Relaxed surfaces of TiGe2O6 (Pbcn)

Miller indices refer to the conventional cell with roughly a = 4.5 Å, b = 5.3 Å, c = 14.6 Å. A slab's termination, or an adsorbate's site, needn't be the most stable one. Unless it was free, the lattice is the bulk crystal's, which may come from another functional.

A (110) slab (24 Ge, 72 O and 12 Ti atoms), relaxed in r2SCAN:
108
Lattice="6.9491 0 0 0 14.5691 0 0 0 25.8523" pbc="T T F"
O 3.823 9.416 7.419
O 0.349 12.437 7.419
O 1.17 9.94 8.076
O 4.644 11.913 8.076
Ti 2.919 10.75 8.16
Ti 6.394 11.103 8.16
O 1.358 0.363 8.358
O 4.833 6.921 8.358
O 5.963 9.281 8.858
O 2.488 12.572 8.858
Ge 4.231 8.458 8.963
Ge 0.756 13.395 8.963
O 2.358 7.723 9.125
O 5.833 14.131 9.125
Ge 0.679 8.586 9.226
Ge 4.154 13.268 9.226
O 2.475 2.701 9.26
O 5.95 4.583 9.26
O 3.684 0.405 9.673
O 0.21 6.88 9.673
O 3.425 10.09 9.787
O 6.899 11.764 9.787
Ge 1.779 1.158 9.907
Ge 5.253 6.127 9.907
O 0.022 1.93 10.036
O 3.496 5.355 10.036
Ge 5.373 1.063 10.138
Ge 1.898 6.222 10.138
O 4.773 2.702 10.652
Ti 3.067 3.524 10.694
Ti 6.541 3.76 10.694
O 1.298 4.582 10.652
O 4.637 7.76 10.709
O 1.163 14.093 10.709
O 0.882 9.313 10.864
O 4.356 12.54 10.864
O 2.291 1.926 11.602
O 5.766 5.358 11.602
Ti 3.415 10.922 11.607
Ti 6.89 10.932 11.607
O 5.299 10.06 11.684
O 1.824 11.793 11.684
O 5.463 0.342 11.79
O 1.988 6.943 11.79
O 3.041 9.256 12.392
O 6.515 12.598 12.392
Ge 1.258 8.535 12.53
Ge 4.771 8.48 12.498
Ge 4.732 13.318 12.53
Ge 1.296 13.374 12.498
O 6.676 2.812 12.649
O 3.201 4.472 12.649
O 6.499 7.718 12.626
O 3.024 14.136 12.626
O 0.773 0.433 13.226
O 4.247 6.851 13.226
O 0.596 10.097 13.203
O 4.07 11.757 13.203
Ge 6.014 1.251 13.322
Ge 2.539 6.034 13.322
Ge 2.501 1.195 13.354
Ge 5.976 6.089 13.354
O 4.231 1.971 13.46
O 0.756 5.314 13.46
O 1.809 7.626 14.062
O 5.283 14.227 14.062
O 1.973 2.776 14.168
Ti 0.382 3.647 14.246
Ti 3.856 3.638 14.246
O 5.447 4.509 14.168
O 4.981 9.211 14.25
O 1.506 12.643 14.25
O 6.39 2.029 14.988
O 2.915 5.256 14.988
O 2.634 0.476 15.144
O 6.109 6.809 15.144
O 2.499 9.987 15.2
Ti 4.205 10.809 15.158
Ti 0.73 11.045 15.158
O 5.973 11.867 15.2
Ge 1.899 8.347 15.714
Ge 5.373 13.507 15.714
O 0.301 9.214 15.816
O 3.775 12.639 15.816
Ge 5.493 8.442 15.945
Ge 2.018 13.411 15.945
O 3.847 2.805 16.065
O 0.373 4.479 16.065
O 3.587 7.689 16.179
O 0.113 14.164 16.179
Ge 6.592 1.301 16.626
Ge 3.118 5.983 16.626
O 4.796 9.986 16.593
O 1.322 11.868 16.593
O 4.913 0.438 16.728
O 1.439 6.846 16.728
Ge 3.041 1.174 16.89
Ge 6.515 6.111 16.89
O 1.309 1.997 16.994
O 4.783 5.288 16.994
O 5.914 7.648 17.494
O 2.439 14.206 17.494
Ti 4.353 3.466 17.692
Ti 0.878 3.819 17.692
O 6.102 2.656 17.776
O 2.627 4.629 17.776
O 3.448 2.132 18.433
O 6.923 5.153 18.433

A (112) slab (32 Ge, 96 O and 16 Ti atoms), relaxed in r2SCAN:
144
Lattice="6.9491 0 0 -1.2657 16.0918 0 0 0 26.8425" pbc="T T F"
O 5.598 10.17 7.218
O 5.948 1.343 7.409
O 4.79 3.905 7.546
O 2.993 9.213 7.547
O 3.773 6.461 7.7
Ge 3.943 10.629 7.908
O 4.136 12.379 7.866
O 3.431 15.288 8.085
Ge -0.035 10.753 8.194
O 1.542 11.524 8.155
O 1.309 0.656 8.486
O 3.478 1.696 8.45
O 1.152 6.706 8.527
O 0.944 14.175 8.49
Ti 5.045 16.061 8.502
Ge 5.199 2.501 8.554
O 2.336 4.199 8.599
Ti 2.881 7.674 8.625
O 0.19 3.242 8.746
Ti 1.795 15.746 8.684
Ge 4.099 4.99 8.764
Ge 1.845 2.36 8.882
O 5.963 5.738 9.033
Ge 0.726 4.969 9.06
O 0.32 9.275 9.121
Ti 6.327 7.544 9.174
O -0.563 12.016 9.321
O 4.693 8.292 9.476
Ge 4.592 12.661 9.642
Ge 1.198 12.754 9.562
O 4.072 10.761 9.707
O 5.352 14.351 9.699
O 5.792 1.101 9.887
O 4.625 3.62 10.018
O 3.378 6.133 10.1
O 2.894 13.246 10.148
O 2.448 8.686 10.431
O 1.904 15.903 10.537
O 1.945 2.35 10.707
O 0.867 4.954 10.861
O -0.012 7.612 10.886
Ge 4.115 9.34 10.951
Ge 0.776 9.386 10.977
O 1.372 11.13 10.983
O 0.691 13.695 11.129
O 5.883 9.956 11.426
O 5.106 12.625 11.52
Ti -0.966 14.369 11.54
O 0.723 0.191 11.59
Ge 5.966 0.971 11.771
O 6.479 2.776 11.814
Ti 2.546 14.358 11.769
O 4.15 15.283 11.837
Ge 2.492 0.92 11.853
Ge 4.733 3.535 11.9
O 5.275 5.335 11.884
Ti 3.38 6.231 11.934
O 4.243 1.739 11.965
Ge 1.285 3.527 12.042
O 3.037 4.312 12.169
Ti -0.066 6.134 12.205
O 4.327 7.924 12.198
O 3.631 10.52 12.312
O 1.814 6.886 12.656
Ge 5.336 11.169 12.739
O 1.215 9.405 12.769
Ge 1.898 11.168 12.786
O 2.579 12.886 12.88
O 1.696 15.613 12.99
O 1.813 2.12 13.13
O 0.107 11.787 13.239
O 0.579 4.697 13.303
O -0.89 14.431 13.539
O -0.417 7.34 13.603
O 6.091 0.916 13.713
O 4.943 3.514 13.853
O 4.059 6.241 13.962
Ge 1.303 7.959 14.103
Ge 4.741 7.96 14.057
O 5.424 9.723 14.073
O 4.824 12.242 14.187
O 3.007 8.607 14.531
O 2.312 11.204 14.645
Ti -0.244 12.994 14.637
O 3.602 14.816 14.674
Ge 5.354 15.6 14.8
O 3.662 1.297 14.878
Ti 3.259 12.896 14.909
Ge 1.906 15.593 14.942
O 1.425 0.259 15.029
Ge 5.412 2.116 14.989
O 2.489 3.844 15.006
O 1.364 13.793 14.959
Ge 1.939 2.064 15.072
Ti 4.093 4.77 15.073
O 0.232 2.845 15.253
Ti 0.656 4.758 15.303
O 1.533 6.503 15.322
O 0.756 9.172 15.416
O 5.948 5.432 15.713
O 5.267 7.998 15.86
Ge 5.863 9.741 15.866
Ge 2.523 9.787 15.891
O -0.298 11.516 15.957
O 5.772 14.173 15.981
O 5.96 0.685 16.135
O 4.734 3.225 16.305
O 4.19 10.441 16.412
O 3.745 5.882 16.695
O 3.261 12.994 16.742
O 2.014 15.507 16.824
O 2.113 1.935 16.956
O 1.287 4.776 17.143
O 2.567 8.367 17.135
Ge 2.047 6.467 17.2
Ge 5.441 6.373 17.281
O 1.946 10.836 17.366
O 0.253 7.112 17.521
O -0.63 9.852 17.721
Ti 0.312 11.583 17.668
O 0.675 13.39 17.809
Ge -1.036 14.158 17.783
Ge 6.059 0.676 17.961
Ge 2.54 14.137 18.079
O -0.501 15.885 18.096
Ti 4.844 3.382 18.158
Ti 3.757 11.454 18.217
O 4.302 14.929 18.243
Ge 2.706 0.535 18.288
Ti 1.594 3.067 18.34
O 5.487 12.421 18.315
O 4.427 1.34 18.392
O 6.596 2.38 18.356
O 5.695 4.952 18.352
Ge -0.275 8.375 18.649
O 5.097 7.603 18.688
O 3.207 3.84 18.758
Ge 2.696 8.498 18.935
O 2.503 6.748 18.976
O 2.866 12.666 19.142
O 3.646 9.914 19.296
O 1.848 15.223 19.296
O 1.956 1.693 19.433
O 1.041 8.957 19.625

A (010) slab (16 Ge, 48 O and 8 Ti atoms), relaxed in r2SCAN:
72
Lattice="4.4438 0 0 0 14.5691 0 0 0 24.5416" pbc="T T F"
O 1.123 2.617 7.254
O 3.32 4.668 7.254
O 1.689 7.53 7.437
O 2.755 14.324 7.437
O 3.519 9.553 7.578
O 0.925 12.301 7.578
Ge 2.053 1.282 7.911
Ge 2.391 6.003 7.911
Ti 0 3.642 8.337
Ti 0 10.927 8.292
Ge 2.507 8.594 8.746
Ge 1.937 13.26 8.746
O 3.349 2.099 8.826
O 1.095 5.185 8.826
O 0.984 0.368 8.988
O 3.459 6.917 8.988
O 1.335 9.957 9.128
O 3.109 11.896 9.128
O 0.936 2.756 10.015
O 3.508 4.528 10.015
Ge 4.333 1.199 10.289
Ge 0.111 6.085 10.289
O 1.073 7.647 10.284
O 3.343 9.337 10.32
O 1.101 12.517 10.32
O 3.371 14.206 10.284
Ti 2.222 10.927 10.703
Ti 2.222 3.642 11.089
O 3.16 2.014 11.507
O 1.284 5.271 11.507
O 0.893 0.411 11.628
O 3.551 6.874 11.628
Ge 0.096 8.483 11.621
Ge 4.348 13.371 11.621
O 1.014 10.085 11.83
O 3.43 11.769 11.83
O 1.208 2.8 12.711
O 3.236 4.484 12.711
Ge 2.126 1.198 12.92
Ge 2.318 6.087 12.92
O 1.329 7.695 12.914
O 3.115 14.159 12.914
O 3.506 9.298 13.035
O 0.938 12.555 13.035
Ti 0 10.927 13.453
Ti 0 3.642 13.839
O 3.323 2.053 14.222
O 1.121 5.232 14.222
O 1.149 0.363 14.258
O 3.295 6.922 14.258
Ge 2.333 8.484 14.252
Ge 2.111 13.37 14.252
O 1.286 10.041 14.526
O 3.158 11.813 14.526
O 0.887 2.673 15.414
O 3.557 4.612 15.414
O 1.238 7.652 15.554
O 3.206 14.201 15.554
O 3.316 9.384 15.715
O 1.127 12.47 15.715
Ge 4.159 1.309 15.795
Ge 0.285 5.975 15.795
Ti 2.222 3.642 16.25
Ti 2.222 10.927 16.204
Ge 0.169 8.566 16.63
Ge 4.275 13.287 16.63
O 3.147 2.268 16.964
O 1.297 5.016 16.964
O 0.533 0.245 17.104
O 3.911 7.039 17.104
O 1.099 9.902 17.287
O 3.345 11.952 17.287

A (100) slab (24 Ge, 72 O and 12 Ti atoms), relaxed in r2SCAN:
108
Lattice="5.3425 0 0 0 14.5691 0 0 0 27.7708" pbc="T T F"
O 4.631 1.958 7.315
O 3.855 4.732 7.277
O 2.24 6.93 7.349
O 0.712 9.242 7.315
O 1.488 12.016 7.277
O 3.103 14.215 7.349
Ti 4.842 3.515 8.219
Ti 0.501 10.8 8.219
Ge 3.522 1.027 8.373
Ge 3.383 6.034 8.424
Ge 1.82 8.311 8.373
Ge 1.959 13.318 8.424
O 1.904 0.478 9.245
O 3.397 2.77 9.218
O 3.438 7.762 9.245
O 1.945 10.054 9.218
O 4.868 5.328 9.337
O 0.475 12.612 9.337
O 0.796 2.83 9.566
O 2.138 5.295 9.567
O 4.547 10.115 9.566
O 3.204 12.58 9.567
O 4.651 0.404 9.651
O 0.691 7.689 9.651
Ge 0.761 1.243 10.54
Ge 4.582 8.528 10.54
Ti 2.413 3.627 10.568
Ge 0.705 6.052 10.563
Ti 2.93 10.912 10.568
Ge 4.638 13.336 10.563
O 2.174 1.985 11.533
O 4.662 6.889 11.508
O 3.169 9.27 11.533
O 0.681 14.174 11.508
O 0.874 4.492 11.55
O 4.469 11.776 11.55
O 4.832 1.99 11.784
O 3.53 4.495 11.798
O 1.985 6.852 11.831
O 0.51 9.275 11.784
O 1.813 11.779 11.798
O 3.358 14.136 11.831
Ge 3.465 1.177 12.768
Ti 5.143 3.644 12.797
Ge 3.435 6.091 12.763
Ge 1.878 8.462 12.768
Ti 0.199 10.929 12.797
Ge 1.908 13.376 12.763
O 2.022 0.42 13.713
O 3.543 2.774 13.739
O 3.321 7.704 13.713
O 1.799 10.058 13.739
O 4.826 5.302 13.756
O 0.517 12.586 13.756
O 0.872 2.774 14.032
O 2.155 5.302 14.015
O 4.47 10.058 14.032
O 3.188 12.586 14.015
O 4.693 0.42 14.058
O 0.649 7.704 14.058
Ge 0.793 1.177 15.003
Ti 2.472 3.644 14.974
Ge 0.764 6.091 15.008
Ge 4.549 8.462 15.003
Ti 2.871 10.929 14.974
Ge 4.579 13.376 15.008
O 4.656 6.852 15.94
O 0.687 14.136 15.94
O 2.161 1.99 15.987
O 0.858 4.495 15.973
O 3.181 9.275 15.987
O 4.484 11.779 15.973
O 4.845 1.985 16.238
O 3.545 4.492 16.221
O 0.498 9.27 16.238
O 1.797 11.776 16.221
O 1.99 6.889 16.263
O 3.352 14.174 16.263
Ge 3.432 1.243 17.231
Ti 5.084 3.627 17.203
Ge 3.376 6.052 17.207
Ge 1.91 8.528 17.231
Ti 0.259 10.912 17.203
Ge 1.966 13.336 17.207
O 1.98 0.404 18.12
O 3.363 7.689 18.12
O 3.467 2.83 18.205
O 4.81 5.295 18.203
O 1.875 10.115 18.205
O 0.533 12.58 18.203
O 2.196 5.328 18.434
O 3.146 12.612 18.434
O 4.576 0.478 18.526
O 0.767 7.762 18.526
O 0.726 2.77 18.553
O 4.616 10.054 18.553
Ge 0.712 6.034 19.346
Ge 4.63 13.318 19.346
Ge 0.851 1.027 19.397
Ge 4.492 8.311 19.397
Ti 2.171 3.515 19.552
Ti 3.172 10.8 19.552
O 4.911 6.93 20.422
O 0.431 14.215 20.422
O 1.96 1.958 20.456
O 1.184 4.732 20.494
O 3.383 9.242 20.456
O 4.159 12.016 20.494
